Relaxed structures from a DFT study of Ge on Al's site next to a vacancy of O in Al2O3 (R-3c)

They can include metastable forms, forms that only their symmetry keeps from distorting, and reference structures, such as a clean host or a free molecule. Many lattices were held, and may come from another functional. Learned potentials proposed many of the starting structures, and made any amorphous part.

A supercell with the defect (75 Al, 1 Ge and 113 O atoms, charge -2, net moment 1 μB), relaxed in HSE06:
189
Lattice="4.7596 10.9917 -4.3321 7.1393 -9.6178 -4.3321 -11.8989 -1.374 -4.3321" pbc="T T T"
Al 0.002 -0.004 -11.066
Al -0.004 -2.758 -10.591
Al 2.421 1.349 -10.597
Al -2.363 1.421 -10.576
O -0.92 -4.13 -9.754
O 1.651 -2.865 -9.755
O -3.088 -2.84 -9.805
O 1.471 -0.022 -9.753
O 6.236 -0.004 -9.753
O -3.121 -5.396 -9.743
O -0.726 -1.285 -9.745
O 4.032 -1.268 -9.748
O -3.294 0.01 -9.747
O -0.711 1.211 -9.733
O 4.072 1.233 -9.748
O -3.143 2.846 -9.718
O 1.818 2.766 -9.68
O -3.218 5.424 -9.747
Al -2.376 6.864 -8.96
Al -0.004 -5.499 -8.898
Al -2.391 -1.387 -8.91
Al 2.388 -1.381 -8.914
Al 7.143 -1.382 -8.921
Al -4.788 2.736 -8.901
Al 4.793 2.724 -8.901
Al -4.811 -5.452 -8.768
Al 0.142 2.652 -8.848
Al -2.441 4.057 -8.455
Al -4.777 -8.259 -8.426
Al -2.393 -4.137 -8.432
Al 2.377 -4.124 -8.43
Al -4.751 -0.018 -8.407
Al -0.009 -0.038 -8.426
Al 4.767 -0.002 -8.432
Al 9.519 0.004 -8.423
Al 2.45 4.13 -8.405
Al -4.756 8.245 -8.43
O -6.408 -5.463 -7.889
O -4.012 -4.176 -7.714
O -1.627 5.544 -7.663
O -3.835 -9.633 -7.579
O -6.435 -8.358 -7.588
O -1.649 -8.354 -7.584
O 0.745 -6.758 -7.594
O -1.443 -5.511 -7.59
O 3.302 -5.502 -7.608
O 0.733 -4.233 -7.586
O 5.489 -4.235 -7.608
O -6.432 -2.609 -7.605
O -1.644 -2.643 -7.594
O 3.107 -2.622 -7.615
O 7.868 -2.633 -7.605
O -3.841 -1.393 -7.582
O 0.921 -1.385 -7.583
O 5.682 -1.369 -7.615
O 10.445 -1.376 -7.59
O -6.414 -0.094 -7.587
O -1.654 -0.121 -7.579
O 3.111 -0.107 -7.585
O 7.87 -0.106 -7.591
O 0.744 1.438 -7.554
O -4.038 1.477 -7.566
O 5.508 1.477 -7.582
O 10.25 1.483 -7.579
O -6.226 2.749 -7.579
O -1.452 2.737 -7.558
O 8.06 2.755 -7.58
O -4.052 4 -7.573
O 5.51 4.006 -7.56
O -6.408 5.608 -7.58
O -3.835 6.868 -7.582
O 0.93 6.858 -7.589
O -6.408 8.13 -7.581
O -4.02 9.727 -7.581
O -4.078 -6.848 -7.521
O 3.344 2.736 -7.549
O 3.148 5.611 -7.526
O -1.661 8.131 -7.542
O 0.843 3.967 -7.448
Al -7.173 -6.696 -6.86
Al 4.767 -2.745 -6.775
Al 0.02 5.473 -6.77
Al -2.405 -6.852 -6.692
Al 2.386 -6.862 -6.742
Al -4.772 -2.905 -6.743
Al -0.01 -2.756 -6.739
Al 9.505 -2.75 -6.735
Al -7.147 1.375 -6.729
Al -2.376 1.366 -6.736
Al 2.4 1.371 -6.721
Al 7.156 1.377 -6.731
Al -4.757 5.498 -6.743
Al 4.77 5.492 -6.723
Al -2.361 9.614 -6.736
Al 2.39 -9.62 -6.264
Al -0.008 -5.509 -6.252
Al -2.411 -1.392 -6.268
Al 2.369 -1.369 -6.272
Al 7.141 -1.373 -6.268
Al -4.761 2.748 -6.253
Al 4.767 2.748 -6.254
Al -2.377 6.878 -6.283
Al 2.386 6.862 -6.268
Al 7.088 6.897 -6.271
Al 4.768 -5.47 -6.249
Al -7.109 -1.378 -6.249
Al -9.534 2.757 -6.241
Al 0.009 2.753 -6.231
Ge -5.124 -6.4 -5.724
O 3.944 -3.976 -5.534
O 6.194 -2.713 -5.488
O 4.034 -9.725 -5.415
O 1.681 -8.138 -5.41
O 6.401 -8.138 -5.414
O -0.813 -6.913 -5.408
O 3.841 -6.854 -5.418
O -2.862 -5.661 -5.363
O 1.65 -5.606 -5.426
O 6.422 -5.615 -5.429
O -0.707 -3.998 -5.415
O -5.571 -3.82 -5.382
O -3.296 -2.758 -5.421
O -8.094 -2.728 -5.418
O 1.445 -2.733 -5.427
O -10.261 -1.473 -5.414
O -0.742 -1.48 -5.42
O -5.489 -1.403 -5.408
O 4.013 -1.446 -5.441
O -7.868 0.115 -5.414
O -3.101 0.118 -5.414
O 1.65 0.106 -5.41
O 6.416 0.12 -5.423
O -10.443 1.368 -5.415
O -5.685 1.392 -5.408
O -0.916 1.373 -5.405
O 3.843 1.376 -5.409
O -7.87 2.637 -5.417
O -3.11 2.635 -5.413
O 1.66 2.613 -5.381
O 6.406 2.63 -5.408
O -5.49 4.237 -5.419
O -0.73 4.232 -5.412
O 4.033 4.227 -5.395
O -3.293 5.494 -5.439
O 1.465 5.505 -5.393
O 6.2 5.498 -5.413
O -0.73 6.745 -5.442
O 4.031 6.766 -5.397
O 1.655 8.356 -5.422
O 6.381 8.377 -5.42
O 3.833 9.623 -5.416
Al 4.753 -8.238 -4.562
Al -2.39 -4.14 -4.597
Al 2.365 -4.11 -4.601
Al -9.52 0.01 -4.57
Al -4.757 0.016 -4.576
Al -0.004 -0.005 -4.572
Al 4.767 0.021 -4.566
Al -2.379 4.122 -4.575
Al 2.38 4.121 -4.563
Al 4.749 8.252 -4.568
Al 4.704 -2.674 -4.172
Al 2.378 -6.865 -4.096
Al -4.79 -2.744 -4.125
Al -0.015 -2.744 -4.099
Al -7.144 1.378 -4.084
Al -2.376 1.376 -4.092
Al 2.373 1.379 -4.077
Al 0.005 5.494 -4.106
Al 4.749 5.501 -4.086
O 3.059 -5.363 -3.274
O 3.064 -2.826 -3.284
O 0.716 -1.254 -3.252
O -1.652 2.859 -3.252
O 0.922 4.12 -3.255
O 0.903 -4.112 -3.248
O -1.651 -2.856 -3.249
O -4.031 -1.261 -3.25
O -6.214 0.014 -3.236
O -1.464 0 -3.247
O 3.293 0.018 -3.247
O -4.024 1.267 -3.25
O 0.719 1.266 -3.241
O 3.105 2.862 -3.237
O 3.107 5.386 -3.243
Al -2.385 -1.381 -2.412
Al 2.374 -1.352 -2.41
Al -0.007 2.763 -2.396
Al -0.009 0.006 -1.925
